Relaxed surfaces of NaTe3Sc4As2 (P63/mmc)

Miller indices refer to the conventional cell with roughly a = 4.0 Å, c = 34.5 Å. A slab's termination, or an adsorbate's site, needn't be the most stable one. Unless it was free, the lattice is the bulk crystal's, which may come from another functional.

A (0001) slab (8 As, 4 Na, 16 Sc and 12 Te atoms), relaxed in r2SCAN:
40
Lattice="4.0338 0 0 0 6.9868 0 0 0 49.7046" pbc="T T F"
Na 0 6.971 7.92
Te 2.017 1.234 9.595
Te 0 4.591 9.569
Sc 0 2.349 11.343
Sc 2.017 5.805 11.274
As 0 6.983 12.844
As 2.017 3.499 12.863
Sc 2.017 1.158 14.252
Sc 0 4.665 14.261
Te 0 2.328 16.142
Te 2.017 5.824 16.145
Sc 2.017 1.166 18.031
Sc 0 4.658 18.03
As 0 0 19.433
As 2.017 3.494 19.433
Sc 0 2.329 20.979
Sc 2.017 5.823 20.979
Te 2.017 1.165 22.706
Te 0 4.658 22.706
Na 0 0 24.852
Na 2.017 3.494 24.852
Te 0 2.328 26.999
Te 2.017 5.822 26.998
Sc 2.017 1.164 28.725
Sc 0 4.657 28.726
As 2.017 3.494 30.271
As 0 6.986 30.271
Sc 0 2.328 31.674
Sc 2.017 5.822 31.675
Te 2.017 1.166 33.563
Te 0 4.656 33.56
Sc 2.017 5.815 35.444
Sc 0 2.336 35.453
As 0 6.981 36.841
As 2.017 3.497 36.861
Sc 2.017 1.145 38.361
Sc 0 4.676 38.43
Te 0 2.259 40.109
Te 2.017 5.889 40.136
Na 2.017 3.51 41.785

A (0001) slab with Te beyond the crystal's formula (4 As, 2 Na, 8 Sc and 7 Te atoms), relaxed in r2SCAN:
21
Lattice="4.0338 0 0 -2.0169 3.4934 0 0 0 49.7046" pbc="T T F"
Te 2.017 1.164 7.474
Sc 0 2.329 9.168
As 0 0 10.766
Sc 2.017 1.164 12.258
Te 0 2.329 14.016
Na 0 0 16.091
Te 2.017 1.164 18.296
Sc 0 2.329 20.008
As 0 0 21.568
Sc 2.017 1.164 22.968
Te 0 2.329 24.852
Sc 2.017 1.164 26.736
As 0 0 28.137
Sc 0 2.329 29.696
Te 2.017 1.164 31.409
Na 0 0 33.614
Te 0 2.329 35.688
Sc 2.017 1.164 37.447
As 0 0 38.939
Sc 0 2.329 40.537
Te 2.017 1.164 42.231

A (0001) slab with As2Sc4Te3 beyond the crystal's formula (6 As, 2 Na, 12 Sc and 9 Te atoms), relaxed in r2SCAN:
29
Lattice="4.0338 0 0 -2.0169 3.4934 0 0 0 62.8209" pbc="T T F"
Te 2.017 1.164 7.43
Sc 0 2.329 9.022
As 0 0 10.74
Sc 2.017 1.164 12.071
Te 0 2.329 14.003
Sc 2.017 1.164 15.881
As 0 0 17.296
Sc 0 2.329 18.838
Te 2.017 1.164 20.567
Na 0 0 22.706
Te 0 2.329 24.849
Sc 2.017 1.164 26.575
As 0 0 28.12
Sc 0 2.329 29.525
Te 2.017 1.164 31.41
Sc 0 2.329 33.296
As 0 0 34.7
Sc 2.017 1.164 36.245
Te 0 2.329 37.972
Na 0 0 40.115
Te 2.017 1.164 42.254
Sc 0 2.329 43.983
As 0 0 45.525
Sc 2.017 1.164 46.94
Te 0 2.329 48.818
Sc 2.017 1.164 50.75
As 0 0 52.081
Sc 0 2.329 53.799
Te 2.017 1.164 55.391

A (0001) slab with Na beyond the crystal's formula (4 As, 3 Na, 8 Sc and 6 Te atoms), relaxed in r2SCAN:
21
Lattice="4.0338 0 0 -2.0169 3.4934 0 0 0 49.7046" pbc="T T F"
Na 0 0 7.663
Te 0 2.329 9.578
Sc 2.017 1.164 11.351
As 0 0 12.844
Sc 0 2.329 14.249
Te 2.017 1.164 16.139
Sc 0 2.329 18.023
As 0 0 19.43
Sc 2.017 1.164 20.978
Te 0 2.329 22.706
Na 0 0 24.852
Te 2.017 1.164 26.999
Sc 0 2.329 28.726
As 0 0 30.274
Sc 2.017 1.164 31.682
Te 0 2.329 33.566
Sc 2.017 1.164 35.456
As 0 0 36.861
Sc 0 2.329 38.354
Te 2.017 1.164 40.127
Na 0 0 42.042
